Relaxed structures from a DFT study of interstitial Cl at the 1/2⟨110⟩ edge dislocation in Cu (Fm-3m)

They can include metastable forms and reference structures, such as a clean host or a free molecule. Learned potentials proposed many of the starting structures, and made any amorphous part.

The defect in the dipole's cell (ClCu744), relaxed in PBEsol with the first 506 atoms held:
745
Lattice="39.2928 0 0 0.0652 24.6673 2.1821 0 0 8.7284" pbc="T T T"
Cu 5.089 1.185 0.643
Cu 7.713 1.241 0.63
Cu 12.999 1.242 0.629
Cu 15.63 1.194 0.639
Cu 10.354 1.254 0.627
Cu 18.799 7.198 0.646
Cu 20.872 0.974 0.684
Cu 39.145 0.963 0.687
Cu 2.47 1.083 0.664
Cu 18.251 1.096 0.66
Cu 4.413 7.314 0.707
Cu 16.393 7.328 0.745
Cu 6.801 7.376 0.841
Cu 14.007 7.36 0.882
Cu 9.194 7.347 0.952
Cu 11.606 7.337 0.968
Cu 11.69 3.262 1.247
Cu 1.09 3.043 1.344
Cu 19.637 3.057 1.338
Cu 3.714 3.163 1.313
Cu 6.355 3.248 1.277
Cu 14.358 3.248 1.267
Cu 17.007 3.177 1.303
Cu 9.016 3.266 1.251
Cu 25.071 9.005 1.345
Cu 27.552 8.967 1.328
Cu 30.038 8.955 1.322
Cu 32.524 8.962 1.328
Cu 35.009 8.998 1.342
Cu 22.25 2.94 1.364
Cu 37.776 2.931 1.367
Cu 22.6 9.085 1.366
Cu 37.483 9.075 1.36
Cu 0.648 9.191 1.385
Cu 20.147 9.207 1.397
Cu 3.089 9.328 1.43
Cu 17.708 9.346 1.448
Cu 5.526 9.432 1.498
Cu 15.269 9.433 1.52
Cu 0.508 15.44 1.487
Cu 20.303 15.45 1.482
Cu 2.964 15.559 1.514
Cu 5.437 15.64 1.531
Cu 15.375 15.643 1.532
Cu 17.848 15.568 1.511
Cu 7.921 15.679 1.546
Cu 12.893 15.679 1.548
Cu 10.399 9.442 1.607
Cu 12.832 9.444 1.587
Cu 7.966 9.455 1.571
Cu 10.407 15.689 1.554
Cu 10.356 5.27 1.825
Cu 13.034 5.269 1.841
Cu 4.961 5.233 1.935
Cu 15.742 5.24 1.909
Cu 7.671 5.276 1.856
Cu 21.044 5.02 2.031
Cu 38.989 5.01 2.039
Cu 2.3 5.124 2.001
Cu 18.425 5.138 1.986
Cu 28.745 4.833 2.072
Cu 31.298 4.831 2.073
Cu 23.625 4.925 2.056
Cu 26.189 4.862 2.068
Cu 33.853 4.858 2.071
Cu 36.414 4.918 2.061
Cu 23.883 11.112 2.106
Cu 36.209 11.102 2.103
Cu 21.429 11.22 2.137
Cu 38.665 11.208 2.132
Cu 1.818 11.341 2.164
Cu 18.982 11.357 2.171
Cu 4.266 11.46 2.203
Cu 6.72 11.522 2.248
Cu 16.533 11.468 2.212
Cu 1.288 23.669 2.191
Cu 19.561 23.681 2.189
Cu 3.9 23.779 2.171
Cu 16.947 23.789 2.17
Cu 6.506 23.856 2.16
Cu 9.114 23.892 2.158
Cu 11.727 23.894 2.159
Cu 14.338 23.862 2.16
Cu 9.175 11.532 2.286
Cu 11.625 11.528 2.291
Cu 14.078 11.518 2.26
Cu 1.626 17.575 2.27
Cu 19.193 17.585 2.266
Cu 4.123 17.67 2.273
Cu 6.636 17.729 2.274
Cu 14.188 17.732 2.275
Cu 16.699 17.677 2.273
Cu 9.154 17.755 2.276
Cu 11.671 17.755 2.277
Cu 3.779 1.138 2.835
Cu 6.399 1.22 2.817
Cu 14.316 1.224 2.814
Cu 16.941 1.15 2.831
Cu 9.031 1.251 2.81
Cu 11.678 1.251 2.809
Cu 24.998 6.94 2.784
Cu 27.512 6.899 2.781
Cu 30.03 6.886 2.78
Cu 32.547 6.896 2.782
Cu 35.064 6.934 2.784
Cu 22.495 7.017 2.787
Cu 37.572 7.008 2.784
Cu 0.765 7.115 2.794
Cu 20.02 7.13 2.805
Cu 3.209 7.248 2.841
Cu 1.16 1.023 2.858
Cu 19.562 1.036 2.854
Cu 17.591 7.269 2.869
Cu 0.561 13.357 2.907
Cu 20.244 13.369 2.907
Cu 3.01 13.484 2.937
Cu 17.794 13.494 2.938
Cu 5.608 7.36 2.953
Cu 15.2 7.36 2.996
Cu 5.47 13.57 2.965
Cu 7.936 13.607 2.993
Cu 10.403 13.612 3.007
Cu 12.869 13.604 2.997
Cu 15.334 13.572 2.97
Cu 2.738 19.674 3.008
Cu 18.099 19.684 3.009
Cu 5.306 19.753 2.991
Cu 7.864 19.8 2.985
Cu 10.417 19.815 2.985
Cu 12.971 19.803 2.987
Cu 15.529 19.76 2.993
Cu 12.81 7.347 3.118
Cu 7.995 7.365 3.088
Cu 10.399 7.336 3.155
Cu 7.683 3.263 3.444
Cu 10.353 3.264 3.428
Cu 13.026 3.259 3.437
Cu 20.946 2.996 3.534
Cu 39.077 2.984 3.539
Cu 2.4 3.104 3.512
Cu 18.324 3.12 3.504
Cu 5.032 3.214 3.477
Cu 15.685 3.222 3.467
Cu 23.833 9.04 3.537
Cu 26.311 8.982 3.518
Cu 28.795 8.958 3.506
Cu 31.281 8.956 3.506
Cu 33.767 8.975 3.517
Cu 36.248 9.031 3.533
Cu 23.549 2.892 3.555
Cu 36.479 2.884 3.558
Cu 21.371 9.142 3.562
Cu 38.715 9.129 3.553
Cu 1.87 9.259 3.587
Cu 18.926 9.278 3.602
Cu 4.307 9.389 3.643
Cu 14.05 9.445 3.74
Cu 16.489 9.4 3.664
Cu 6.747 9.452 3.719
Cu 1.733 15.503 3.684
Cu 19.077 15.513 3.68
Cu 4.199 15.605 3.705
Cu 16.613 15.611 3.704
Cu 6.678 15.664 3.721
Cu 9.164 15.687 3.733
Cu 11.65 15.686 3.735
Cu 14.135 15.665 3.723
Cu 1.356 21.648 3.703
Cu 19.487 21.659 3.703
Cu 3.956 21.751 3.683
Cu 6.545 21.821 3.673
Cu 14.296 21.827 3.674
Cu 16.885 21.76 3.683
Cu 9.128 21.856 3.671
Cu 11.711 21.858 3.672
Cu 9.183 9.448 3.778
Cu 11.615 9.441 3.786
Cu 9.018 5.274 4.016
Cu 11.693 5.269 4.009
Cu 17.093 5.196 4.133
Cu 6.315 5.265 4.074
Cu 14.385 5.262 4.051
Cu 24.909 4.889 4.246
Cu 35.132 4.884 4.25
Cu 22.338 4.968 4.228
Cu 37.699 4.961 4.234
Cu 0.993 5.065 4.204
Cu 19.741 5.077 4.194
Cu 3.622 5.183 4.154
Cu 27.468 4.844 4.253
Cu 30.021 4.828 4.255
Cu 32.575 4.841 4.255
Cu 37.438 11.149 4.3
Cu 22.654 11.16 4.304
Cu 0.595 11.273 4.329
Cu 20.205 11.288 4.336
Cu 5.203 23.822 4.347
Cu 15.642 23.831 4.346
Cu 7.809 23.879 4.34
Cu 10.42 23.897 4.341
Cu 13.033 23.882 4.341
Cu 3.041 11.406 4.365
Cu 17.758 11.419 4.373
Cu 5.492 11.499 4.407
Cu 15.305 11.501 4.418
Cu 20.87 23.62 4.383
Cu 39.272 23.609 4.384
Cu 2.595 23.727 4.363
Cu 18.253 23.739 4.361
Cu 7.948 11.531 4.452
Cu 10.4 11.53 4.475
Cu 12.851 11.526 4.461
Cu 2.872 17.626 4.455
Cu 17.949 17.636 4.453
Cu 5.379 17.704 4.455
Cu 7.895 17.745 4.457
Cu 12.93 17.747 4.459
Cu 15.445 17.709 4.456
Cu 10.413 17.758 4.459
Cu 20.872 0.974 5.048
Cu 2.47 1.083 5.029
Cu 18.251 1.096 5.024
Cu 5.089 1.185 5.007
Cu 7.713 1.241 4.994
Cu 12.999 1.242 4.993
Cu 15.63 1.194 5.003
Cu 10.354 1.254 4.991
Cu 26.254 6.915 4.964
Cu 28.771 6.889 4.962
Cu 31.288 6.888 4.963
Cu 33.806 6.911 4.966
Cu 23.744 6.974 4.967
Cu 36.32 6.966 4.966
Cu 21.253 7.069 4.975
Cu 38.819 7.058 4.969
Cu 1.993 7.179 4.992
Cu 18.799 7.198 5.011
Cu 39.145 0.963 5.051
Cu 4.413 7.314 5.071
Cu 16.393 7.328 5.109
Cu 21.467 13.3 5.072
Cu 38.631 13.289 5.072
Cu 1.784 13.423 5.105
Cu 19.02 13.436 5.105
Cu 4.239 13.533 5.133
Cu 16.565 13.54 5.136
Cu 6.801 7.376 5.206
Cu 14.007 7.36 5.246
Cu 6.703 13.594 5.162
Cu 9.17 13.612 5.185
Cu 11.636 13.61 5.187
Cu 14.101 13.593 5.167
Cu 1.447 19.623 5.204
Cu 19.391 19.634 5.205
Cu 4.023 19.717 5.18
Cu 16.812 19.727 5.182
Cu 6.586 19.781 5.169
Cu 9.141 19.811 5.166
Cu 11.694 19.812 5.167
Cu 14.249 19.785 5.171
Cu 9.194 7.347 5.316
Cu 11.606 7.337 5.332
Cu 6.355 3.248 5.641
Cu 14.358 3.248 5.632
Cu 9.016 3.266 5.615
Cu 11.69 3.262 5.612
Cu 22.25 2.94 5.728
Cu 37.776 2.931 5.731
Cu 1.09 3.043 5.708
Cu 19.637 3.057 5.702
Cu 3.714 3.163 5.677
Cu 17.007 3.177 5.668
Cu 25.071 9.005 5.709
Cu 27.552 8.967 5.693
Cu 30.038 8.955 5.686
Cu 32.524 8.962 5.692
Cu 35.009 8.998 5.707
Cu 22.6 9.085 5.73
Cu 37.483 9.075 5.724
Cu 0.648 9.191 5.75
Cu 20.147 9.207 5.761
Cu 3.089 9.328 5.794
Cu 17.708 9.346 5.812
Cu 20.303 15.45 5.846
Cu 5.526 9.432 5.862
Cu 15.269 9.433 5.884
Cu 7.966 9.455 5.936
Cu 0.508 15.44 5.851
Cu 2.964 15.559 5.878
Cu 5.437 15.64 5.896
Cu 15.375 15.643 5.896
Cu 17.848 15.568 5.875
Cu 7.921 15.679 5.91
Cu 10.407 15.689 5.918
Cu 12.893 15.679 5.912
Cu 2.658 21.703 5.874
Cu 18.184 21.713 5.874
Cu 5.251 21.791 5.859
Cu 7.837 21.843 5.854
Cu 13.003 21.847 5.855
Cu 15.589 21.798 5.86
Cu 10.42 21.861 5.854
Cu 10.399 9.442 5.971
Cu 12.832 9.444 5.951
Cu 7.671 5.276 6.22
Cu 10.356 5.27 6.189
Cu 13.034 5.268 6.205
Cu 18.425 5.138 6.35
Cu 4.961 5.233 6.299
Cu 15.742 5.24 6.273
Cu 28.745 4.833 6.436
Cu 31.298 4.831 6.437
Cu 23.625 4.925 6.421
Cu 26.189 4.862 6.432
Cu 33.853 4.858 6.435
Cu 36.414 4.918 6.425
Cu 21.044 5.02 6.395
Cu 38.989 5.01 6.403
Cu 2.3 5.124 6.365
Cu 23.883 11.112 6.471
Cu 36.209 11.102 6.468
Cu 21.429 11.22 6.501
Cu 38.665 11.208 6.496
Cu 1.818 11.341 6.528
Cu 18.982 11.357 6.535
Cu 3.9 23.779 6.536
Cu 16.947 23.789 6.534
Cu 6.506 23.856 6.524
Cu 9.114 23.892 6.523
Cu 11.727 23.894 6.523
Cu 14.338 23.862 6.525
Cu 4.266 11.46 6.567
Cu 6.72 11.522 6.612
Cu 9.175 11.532 6.65
Cu 14.078 11.518 6.624
Cu 16.533 11.468 6.577
Cu 1.626 17.575 6.634
Cu 19.193 17.585 6.631
Cu 4.123 17.67 6.637
Cu 6.636 17.729 6.638
Cu 14.188 17.732 6.639
Cu 16.699 17.677 6.637
Cu 9.154 17.755 6.641
Cu 11.671 17.755 6.642
Cu 1.288 23.669 6.555
Cu 19.561 23.681 6.553
Cu 11.625 11.528 6.655
Cu 24.998 6.94 7.148
Cu 27.512 6.899 7.145
Cu 30.03 6.886 7.144
Cu 32.547 6.896 7.146
Cu 35.064 6.934 7.148
Cu 37.572 7.008 7.148
Cu 1.16 1.023 7.222
Cu 19.562 1.036 7.218
Cu 3.779 1.138 7.199
Cu 6.399 1.22 7.181
Cu 14.316 1.224 7.178
Cu 16.941 1.15 7.195
Cu 9.031 1.251 7.173
Cu 11.678 1.251 7.173
Cu 22.495 7.017 7.151
Cu 0.765 7.115 7.157
Cu 20.02 7.13 7.168
Cu 3.209 7.248 7.204
Cu 17.591 7.269 7.233
Cu 5.608 7.36 7.316
Cu 0.561 13.357 7.271
Cu 20.244 13.369 7.271
Cu 3.01 13.484 7.302
Cu 17.794 13.494 7.303
Cu 5.47 13.57 7.33
Cu 15.334 13.572 7.334
Cu 7.864 19.8 7.349
Cu 10.417 19.815 7.349
Cu 15.2 7.36 7.36
Cu 7.936 13.607 7.357
Cu 10.403 13.612 7.371
Cu 12.869 13.604 7.362
Cu 2.738 19.674 7.372
Cu 18.099 19.684 7.374
Cu 5.306 19.753 7.355
Cu 12.971 19.803 7.351
Cu 15.529 19.76 7.357
Cu 10.399 7.336 7.519
Cu 12.809 7.347 7.482
Cu 7.995 7.365 7.452
Cu 5.032 3.214 7.841
Cu 15.685 3.222 7.83
Cu 7.683 3.263 7.808
Cu 10.353 3.264 7.792
Cu 13.026 3.259 7.801
Cu 23.549 2.892 7.919
Cu 36.479 2.884 7.921
Cu 20.946 2.996 7.898
Cu 39.077 2.984 7.902
Cu 2.4 3.104 7.875
Cu 18.324 3.12 7.868
Cu 23.833 9.04 7.901
Cu 26.311 8.982 7.882
Cu 28.795 8.958 7.869
Cu 31.281 8.956 7.869
Cu 33.767 8.975 7.881
Cu 36.248 9.031 7.896
Cu 21.371 9.142 7.926
Cu 38.715 9.129 7.917
Cu 1.87 9.259 7.951
Cu 18.926 9.278 7.965
Cu 4.307 9.389 8.007
Cu 16.489 9.4 8.028
Cu 1.733 15.503 8.049
Cu 19.077 15.513 8.045
Cu 3.956 21.751 8.048
Cu 6.545 21.821 8.037
Cu 14.296 21.827 8.038
Cu 16.885 21.76 8.048
Cu 9.128 21.856 8.036
Cu 11.711 21.858 8.036
Cu 9.183 9.448 8.142
Cu 14.05 9.445 8.104
Cu 6.747 9.452 8.083
Cu 4.199 15.605 8.07
Cu 16.613 15.611 8.069
Cu 6.678 15.664 8.086
Cu 9.164 15.687 8.098
Cu 11.65 15.686 8.099
Cu 14.135 15.665 8.088
Cu 1.356 21.648 8.067
Cu 19.487 21.659 8.067
Cu 11.615 9.441 8.15
Cu 6.315 5.265 8.438
Cu 9.018 5.274 8.38
Cu 11.693 5.269 8.373
Cu 14.385 5.262 8.414
Cu 3.622 5.183 8.518
Cu 17.093 5.196 8.497
Cu 27.468 4.844 8.616
Cu 30.021 4.828 8.618
Cu 32.575 4.841 8.619
Cu 24.909 4.889 8.609
Cu 35.132 4.884 8.613
Cu 22.338 4.968 8.592
Cu 37.699 4.961 8.597
Cu 0.993 5.065 8.568
Cu 19.741 5.077 8.558
Cu 37.438 11.149 8.663
Cu 22.654 11.16 8.668
Cu 0.595 11.273 8.693
Cu 20.205 11.288 8.699
Cu 3.041 11.406 8.729
Cu 17.758 11.419 8.737
Cu 20.87 23.62 8.748
Cu 39.272 23.609 8.749
Cu 2.595 23.727 8.727
Cu 18.253 23.739 8.725
Cu 5.203 23.822 8.711
Cu 15.642 23.831 8.711
Cu 7.809 23.879 8.705
Cu 10.42 23.897 8.706
Cu 13.033 23.882 8.706
Cu 5.492 11.499 8.771
Cu 7.948 11.531 8.816
Cu 10.4 11.53 8.839
Cu 12.851 11.526 8.825
Cu 15.305 11.501 8.782
Cu 2.872 17.626 8.82
Cu 17.949 17.636 8.818
Cu 5.379 17.704 8.82
Cu 7.895 17.745 8.822
Cu 12.93 17.747 8.823
Cu 15.445 17.709 8.821
Cu 10.413 17.758 8.824
Cu 26.254 6.915 9.328
Cu 28.771 6.889 9.326
Cu 31.288 6.888 9.327
Cu 33.806 6.911 9.329
Cu 23.744 6.974 9.331
Cu 36.32 6.966 9.33
Cu 21.253 7.069 9.338
Cu 38.819 7.058 9.332
Cu 1.993 7.179 9.356
Cu 21.467 13.3 9.436
Cu 38.631 13.289 9.437
Cu 1.784 13.423 9.47
Cu 19.02 13.436 9.47
Cu 4.239 13.533 9.498
Cu 16.565 13.54 9.501
Cu 6.703 13.594 9.527
Cu 9.17 13.612 9.549
Cu 14.101 13.593 9.532
Cu 4.023 19.717 9.545
Cu 16.812 19.727 9.546
Cu 6.586 19.781 9.534
Cu 9.141 19.811 9.531
Cu 11.694 19.812 9.532
Cu 14.249 19.785 9.536
Cu 11.636 13.61 9.552
Cu 1.447 19.623 9.568
Cu 19.391 19.634 9.57
Cu 2.658 21.703 10.239
Cu 18.184 21.713 10.239
Cu 5.251 21.791 10.224
Cu 7.837 21.843 10.218
Cu 13.003 21.847 10.22
Cu 15.589 21.798 10.224
Cu 10.42 21.861 10.219
Cu 28.712 0.735 0.673
Cu 31.31 0.737 0.67
Cu 26.117 0.778 0.676
Cu 33.918 0.79 0.681
Cu 23.489 0.877 0.692
Cu 36.535 0.873 0.693
Cu 27.441 2.798 1.368
Cu 30.015 2.776 1.369
Cu 32.589 2.797 1.368
Cu 24.856 2.852 1.367
Cu 35.177 2.852 1.37
Cu 27.598 15.122 1.353
Cu 32.499 15.115 1.359
Cu 25.173 15.221 1.402
Cu 34.925 15.219 1.405
Cu 22.743 15.326 1.451
Cu 37.357 15.318 1.454
Cu 31.23 17.135 2.006
Cu 28.866 17.161 1.98
Cu 26.339 11.039 2.086
Cu 28.808 11.004 2.072
Cu 31.281 11.002 2.073
Cu 33.751 11.034 2.085
Cu 26.481 17.251 2.115
Cu 33.617 17.252 2.118
Cu 30.073 23.353 2.133
Cu 36.019 17.349 2.197
Cu 24.082 17.352 2.194
Cu 21.652 17.463 2.242
Cu 38.456 17.453 2.243
Cu 27.455 23.357 2.171
Cu 32.729 23.395 2.178
Cu 24.784 23.483 2.207
Cu 35.37 23.483 2.204
Cu 22.166 23.581 2.208
Cu 37.98 23.571 2.208
Cu 30.047 13.047 2.804
Cu 25.131 13.138 2.841
Cu 27.586 13.07 2.816
Cu 32.51 13.066 2.819
Cu 34.965 13.135 2.842
Cu 32.123 19.247 2.83
Cu 30.015 0.732 2.856
Cu 24.791 0.836 2.872
Cu 27.392 0.778 2.87
Cu 32.627 0.772 2.864
Cu 35.234 0.835 2.873
Cu 22.175 0.927 2.872
Cu 37.845 0.919 2.874
Cu 22.688 13.243 2.876
Cu 37.408 13.236 2.877
Cu 28.048 19.254 2.87
Cu 34.48 19.386 3.023
Cu 23.181 19.478 3.04
Cu 36.97 19.469 3.018
Cu 0.2 19.565 3.019
Cu 20.644 19.577 3.026
Cu 25.689 19.387 3.071
Cu 28.82 15.1 3.511
Cu 31.271 15.093 3.52
Cu 26.143 2.829 3.555
Cu 28.729 2.782 3.553
Cu 31.303 2.783 3.552
Cu 33.886 2.825 3.554
Cu 26.383 15.157 3.555
Cu 33.712 15.156 3.56
Cu 23.96 15.267 3.609
Cu 36.136 15.267 3.614
Cu 21.526 15.386 3.651
Cu 38.574 15.377 3.656
Cl 30.1 19.348 3.743
Cu 27.3 21.391 3.739
Cu 32.871 21.397 3.715
Cu 24.643 21.477 3.735
Cu 35.506 21.476 3.723
Cu 22.059 21.56 3.725
Cu 30.038 21.556 3.728
Cu 38.082 21.551 3.72
Cu 30.035 17.071 4.242
Cu 27.651 17.182 4.241
Cu 27.573 11.02 4.262
Cu 30.044 11.003 4.254
Cu 32.516 11.016 4.262
Cu 25.108 11.072 4.278
Cu 34.982 11.067 4.276
Cu 32.431 17.168 4.251
Cu 25.279 17.289 4.342
Cu 34.806 17.3 4.351
Cu 22.874 17.407 4.403
Cu 37.226 17.401 4.405
Cu 0.388 17.511 4.442
Cu 20.428 17.522 4.439
Cu 26.086 23.446 4.377
Cu 28.694 23.414 4.389
Cu 31.45 23.398 4.368
Cu 34.069 23.45 4.378
Cu 23.467 23.536 4.393
Cu 36.681 23.531 4.392
Cu 28.718 0.714 5.031
Cu 31.311 0.722 5.031
Cu 26.36 13.105 5.012
Cu 28.817 13.064 4.992
Cu 31.276 13.059 4.995
Cu 33.735 13.103 5.013
Cu 23.91 13.187 5.041
Cu 36.185 13.185 5.043
Cu 26.092 0.799 5.056
Cu 33.929 0.796 5.051
Cu 23.484 0.876 5.058
Cu 36.537 0.871 5.059
Cu 33.06 19.333 5.224
Cu 24.492 19.427 5.235
Cu 35.679 19.426 5.201
Cu 21.922 19.527 5.214
Cu 38.222 19.517 5.202
Cu 27.195 19.338 5.33
Cu 27.445 2.788 5.733
Cu 30.015 2.767 5.731
Cu 32.587 2.791 5.732
Cu 24.849 2.859 5.737
Cu 35.18 2.854 5.737
Cu 27.61 15.143 5.72
Cu 30.042 15.111 5.719
Cu 32.483 15.136 5.728
Cu 25.174 15.21 5.767
Cu 34.917 15.217 5.772
Cu 22.743 15.324 5.814
Cu 37.354 15.318 5.818
Cu 31.549 21.339 5.902
Cu 25.975 21.41 5.891
Cu 34.179 21.418 5.883
Cu 23.362 21.509 5.911
Cu 36.784 21.506 5.905
Cu 0.074 21.602 5.899
Cu 20.773 21.611 5.9
Cu 30.028 19.356 5.977
Cu 28.616 21.366 5.956
Cu 28.808 11.011 6.438
Cu 31.28 11.008 6.439
Cu 33.75 11.037 6.449
Cu 28.822 17.237 6.399
Cu 31.234 17.2 6.397
Cu 26.34 11.042 6.45
Cu 26.466 17.24 6.472
Cu 33.6 17.253 6.489
Cu 30.091 23.315 6.512
Cu 32.756 23.407 6.55
Cu 24.078 17.347 6.556
Cu 36.011 17.348 6.559
Cu 21.654 17.463 6.605
Cu 38.45 17.453 6.608
Cu 27.385 23.41 6.563
Cu 24.777 23.479 6.571
Cu 35.372 23.48 6.569
Cu 22.166 23.578 6.573
Cu 37.98 23.571 6.573
Cu 27.425 0.733 7.22
Cu 30.011 0.712 7.21
Cu 32.607 0.749 7.22
Cu 24.793 0.834 7.239
Cu 35.23 0.833 7.237
Cu 22.176 0.926 7.236
Cu 37.844 0.917 7.238
Cu 25.132 13.14 7.208
Cu 27.587 13.081 7.18
Cu 30.047 13.062 7.173
Cu 32.508 13.077 7.184
Cu 34.963 13.139 7.208
Cu 22.688 13.243 7.24
Cu 37.408 13.235 7.241
Cu 25.772 19.381 7.388
Cu 34.406 19.385 7.352
Cu 23.196 19.472 7.394
Cu 36.952 19.466 7.377
Cu 0.197 19.565 7.382
Cu 20.646 19.577 7.388
Cu 31.823 19.309 7.502
Cu 28.483 19.33 7.727
Cu 26.154 2.815 7.913
Cu 28.73 2.776 7.913
Cu 31.3 2.778 7.913
Cu 33.879 2.818 7.915
Cu 28.823 15.123 7.889
Cu 31.267 15.119 7.895
Cu 26.385 15.164 7.924
Cu 33.705 15.169 7.93
Cu 23.958 15.269 7.973
Cu 36.136 15.267 7.976
Cu 21.525 15.385 8.015
Cu 38.575 15.376 8.019
Cu 30.139 21.228 8.005
Cu 27.25 21.383 8.083
Cu 32.889 21.4 8.07
Cu 24.663 21.459 8.094
Cu 35.485 21.461 8.084
Cu 38.074 21.547 8.083
Cu 22.068 21.555 8.087
Cu 30.029 17.217 8.517
Cu 27.572 11.021 8.624
Cu 30.044 11.006 8.617
Cu 32.517 11.017 8.624
Cu 25.106 11.069 8.642
Cu 34.985 11.064 8.639
Cu 27.648 17.191 8.613
Cu 32.413 17.197 8.631
Cu 25.276 17.303 8.699
Cu 34.807 17.303 8.703
Cu 28.769 23.31 8.686
Cu 31.402 23.341 8.696
Cu 34.062 23.446 8.747
Cu 22.868 17.405 8.769
Cu 37.23 17.398 8.769
Cu 0.39 17.51 8.804
Cu 20.425 17.521 8.801
Cu 26.089 23.441 8.755
Cu 23.472 23.529 8.757
Cu 36.676 23.524 8.756
Cu 26.355 13.098 9.374
Cu 28.815 13.06 9.355
Cu 31.28 13.056 9.357
Cu 33.742 13.094 9.375
Cu 23.91 13.191 9.405
Cu 36.187 13.185 9.406
Cu 26.92 19.329 9.543
Cu 33.198 19.342 9.488
Cu 30.285 19.305 9.603
Cu 24.434 19.429 9.578
Cu 35.703 19.423 9.552
Cu 21.912 19.526 9.574
Cu 38.224 19.515 9.562
Cu 30.047 15.101 10.052
Cu 28.69 21.249 10.157
Cu 31.52 21.339 10.214
Cu 25.976 21.421 10.297
Cu 34.178 21.424 10.274
Cu 23.359 21.514 10.276
Cu 36.784 21.506 10.268
Cu 0.073 21.601 10.261
Cu 20.772 21.613 10.263
